Relaxed point defects in SrSe2Br10Bi4Ca12 (I4/mmm)

Each is one defect in a periodic cell, named by the atoms that it adds and removes. Nearby atoms may have rearranged, and its site needn't be the most stable one. Unless it was free, the lattice is the bulk crystal's, which may come from another functional.

Na in place of one Ca atom (Bi8Br20Ca23NaSe4Sr2, charge +1), relaxed in r2SCAN:
58
Lattice="12.3284 0 0 0 -12.3284 0 0 0 -12.4526" pbc="T T T"
Sr 12.177 -12.156 -12.351
Br 6.203 -9.302 -12.442
Br 9.308 -6.181 -12.437
Br 3.1 -6.142 -12.432
Br 6.158 -3.106 -12.431
Br 2.96 -12.325 -12.336
Br 12.318 -2.953 -12.327
Se 11.44 -11.356 -9.433
Bi 9.439 -9.386 -9.406
Ca 6.167 -9.267 -9.436
Ca 3.302 -6.202 -9.432
Ca 9.334 -6.177 -9.42
Br 0.048 -6.066 -9.415
Ca 6.194 -3.386 -9.445
Bi 9.289 -3.117 -9.352
Br 6.084 -0.033 -9.44
Bi 3.105 -9.276 -9.349
Se 6.362 -6.336 -9.272
Bi 3.083 -3.055 -9.331
Ca 3.246 -12.309 -9.219
Ca 0.019 -3.268 -9.226
Ca 8.9 -0.149 -9.226
Na 0.197 -8.815 -9.132
Br 6.296 -9.351 -6.319
Br 3.143 -6.168 -6.285
Br 9.345 -6.228 -6.306
Br 6.186 -3.167 -6.299
Ca 9.466 -9.456 -6.205
Ca 2.952 -9.345 -6.23
Sr 6.246 -6.275 -6.216
Br 0.019 -3.064 -6.25
Ca 9.349 -3.05 -6.213
Ca 3.034 -3.034 -6.199
Br 9.068 -0.077 -6.219
Br 3.071 -0.025 -6.243
Br 0.035 -9.112 -6.111
Bi 9.257 -9.273 -3.166
Se 6.203 -6.202 -3.222
Ca 0.028 -9.325 -3.145
Bi 3.122 -9.262 -3.127
Ca 6.183 -9.21 -3.059
Ca 9.211 -6.193 -3.064
Br 0.023 -6.115 -3.093
Ca 6.173 -3.216 -3.053
Bi 3.092 -3.091 -3.105
Bi 9.255 -3.119 -3.126
Ca 0.008 -2.983 -3.138
Ca 2.952 -0.007 -3.143
Br 6.149 -0.044 -3.096
Ca 9.291 -0.034 -3.143
Ca 3.208 -6.18 -3.047
Se 12.3 -0.007 -2.914
Ca 9.189 -9.151 -0.123
Br 12.323 -9.099 -0.147
Br 9.077 -0.031 -0.051
Ca 3.145 -9.146 -0.014
Ca 9.158 -3.166 -0.032
Ca 3.135 -3.132 -0.009

Na in place of one Ca atom (Bi8Br20Ca23NaSe4Sr2, atomic moments summing to 0.7 μB), relaxed in r2SCAN:
58
Lattice="12.3284 0 0 0 -12.3284 0 0 0 -12.4526" pbc="T T T"
Sr 0.003 -12.305 -12.431
Ca 6.154 -9.183 -9.408
Bi 9.281 -9.243 -9.351
Ca 3.13 -6.172 -9.407
Ca 9.198 -6.152 -9.411
Br 12.324 -6.018 -9.351
Ca 6.169 -3.156 -9.408
Se 12.327 -0.115 -9.439
Ca 2.938 -12.318 -9.265
Bi 3.057 -9.244 -9.348
Se 6.173 -6.173 -9.251
Bi 3.096 -3.08 -9.341
Bi 9.229 -3.08 -9.34
Ca 12.318 -3.05 -9.289
Br 6.16 -0.009 -9.337
Ca 9.38 -0.008 -9.267
Na 0.017 -9.365 -9.238
Ca 2.938 -9.334 -6.234
Br 6.175 -9.265 -6.232
Ca 9.394 -9.328 -6.229
Sr 6.163 -6.178 -6.238
Br 9.263 -6.161 -6.228
Br 3.064 -6.149 -6.228
Br 0 -3.116 -6.213
Br 6.159 -3.076 -6.229
Ca 2.984 -2.996 -6.222
Ca 9.342 -2.991 -6.226
Br 3.097 -0.006 -6.223
Br 9.232 -0.002 -6.224
Br 0 -9.203 -6.117
Ca 2.987 -12.326 -3.175
Ca 0.005 -9.344 -3.153
Se 6.165 -6.164 -3.22
Ca 12.324 -3.004 -3.167
Ca 9.342 -0.004 -3.178
Bi 3.094 -9.248 -3.12
Ca 6.16 -9.16 -3.057
Bi 9.235 -9.247 -3.123
Ca 3.167 -6.171 -3.052
Ca 9.162 -6.161 -3.054
Br 0.001 -6.144 -3.103
Ca 6.168 -3.17 -3.056
Bi 3.086 -3.084 -3.117
Bi 9.241 -3.083 -3.118
Br 6.163 -0.009 -3.117
Se 0 -0.019 -3.005
Br 12.322 -9.23 -0.107
Br 6.167 -9.269 -0.006
Ca 3.15 -9.149 -0.005
Ca 9.181 -9.147 -0.015
Br 3.057 -6.153 -0.005
Br 9.269 -6.152 -0.007
Ca 3.167 -3.16 -0.009
Ca 9.165 -3.157 -0.007
Br 0.003 -3.094 -0.029
Br 6.164 -3.059 -0.004
Br 3.099 -0.014 -0.006
Br 9.234 -0.002 -0.002

Na in place of one Ca atom (Bi16Br40Ca47NaSe8Sr4, charge -1), relaxed in r2SCAN:
116
Lattice="-12.3284 12.3284 0 12.3284 12.3284 0 0 12.3284 -12.4526" pbc="T T T"
Br -0.152 15.442 -12.449
Ca 3.18 18.479 -9.473
Ca -6.178 27.832 -9.475
Se 0 12.329 -9.446
Bi 3.08 15.408 -9.366
Ca -6.165 15.502 -9.386
Ca -9.151 18.492 -9.385
Ca -3.168 18.496 -9.404
Br -0.016 18.515 -9.35
Ca 9.16 18.499 -9.409
Ca -6.159 21.487 -9.402
Ca 6.172 21.485 -9.407
Se 0.001 24.658 -9.441
Ca 0.008 9.354 -9.282
Ca -2.976 12.335 -9.282
Ca 3.004 12.338 -9.317
Ca 0.009 15.337 -9.321
Bi -3.087 15.415 -9.334
Se 6.182 18.509 -9.254
Bi -9.24 21.57 -9.333
Bi -3.076 21.579 -9.34
Bi 3.09 21.578 -9.331
Bi 9.254 21.581 -9.336
Ca 0.007 21.663 -9.277
Br -6.141 24.64 -9.346
Ca -2.995 24.662 -9.277
Br 6.169 24.66 -9.334
Bi -3.079 27.745 -9.333
Ca 0.004 27.652 -9.252
Bi 3.083 27.74 -9.33
Br 0.004 30.826 -9.339
Se -6.161 18.494 -9.222
Ca 2.993 24.66 -9.248
Ca 2.996 15.324 -6.264
Br 0.003 9.221 -6.227
Ca -2.989 9.336 -6.225
Ca 3.004 9.33 -6.228
Br -3.109 12.327 -6.227
Br 3.114 12.319 -6.238
Ca -2.996 15.327 -6.23
Br -6.152 15.396 -6.22
Br -0.009 15.445 -6.239
Br 6.176 15.396 -6.233
Br -9.251 18.503 -6.218
Sr -6.165 18.483 -6.205
Br -3.064 18.503 -6.225
Br 3.075 18.503 -6.233
Sr 6.162 18.483 -6.246
Br 9.263 18.503 -6.229
Br 0.003 21.55 -6.227
Br -6.149 21.584 -6.223
Br 6.179 21.584 -6.227
Ca -2.989 21.664 -6.227
Ca 3.004 21.66 -6.223
Br 3.115 24.648 -6.213
Br -3.109 24.656 -6.227
Ca -2.997 27.656 -6.224
Ca 2.997 27.652 -6.189
Br -0.008 27.774 -6.215
Ca 0.009 9.333 -3.177
Ca -2.992 12.333 -3.177
Ca 2.996 12.332 -3.202
Ca 0.008 15.321 -3.204
Se -6.143 18.508 -3.197
Se 6.17 18.494 -3.229
Ca 0.01 21.682 -3.172
Ca -2.974 24.664 -3.172
Br -0.014 6.186 -3.106
Bi 3.092 9.249 -3.12
Bi -3.073 9.25 -3.112
Br -6.139 12.312 -3.102
Br 6.172 12.331 -3.115
Bi -9.247 15.407 -3.087
Bi -3.076 15.416 -3.122
Bi 3.087 15.411 -3.123
Bi 9.245 15.415 -3.12
Ca 6.168 15.502 -3.066
Br 0.007 18.496 -3.117
Ca 3.179 18.492 -3.065
Ca 9.164 18.495 -3.05
Bi -3.072 21.581 -3.116
Bi 3.091 21.569 -3.119
Ca 3.009 24.665 -3.13
Ca 0.01 27.665 -3.139
Ca 3.186 6.151 -2.977
Se 0.003 12.328 -3.014
Ca -6.175 15.502 -2.974
Ca -3.164 18.499 -3.045
Ca -6.154 21.485 -3.043
Ca 6.172 21.486 -3.048
Se 0.002 24.657 -3.009
Sr 0.053 0.055 -0.001
Ca -3.161 3.162 -0.002
Na 3.205 3.234 0
Br -3.075 6.174 -0.001
Br 3.06 6.288 0.001
Ca -9.165 9.167 0.001
Br -6.152 9.246 0.001
Ca -3.163 9.163 0
Br -0.001 9.248 0
Ca 3.185 9.179 0.001
Br 6.19 9.31 0.001
Br -9.219 12.173 -0.001
Br -3.08 12.324 -0.001
Sr 0.006 12.335 -0.001
Br 3.102 12.338 0.001
Br 9.253 12.321 -0.002
Br -6.042 15.385 -0.001
Br 0.009 15.431 -0.001
Br 6.164 15.377 0
Ca -3.153 15.511 -0.001
Ca 3.17 15.498 0
Br -3.011 18.514 0
Br 3.054 18.492 0.001
Ca -3.145 21.508 0
Br -0.006 21.583 -0.001
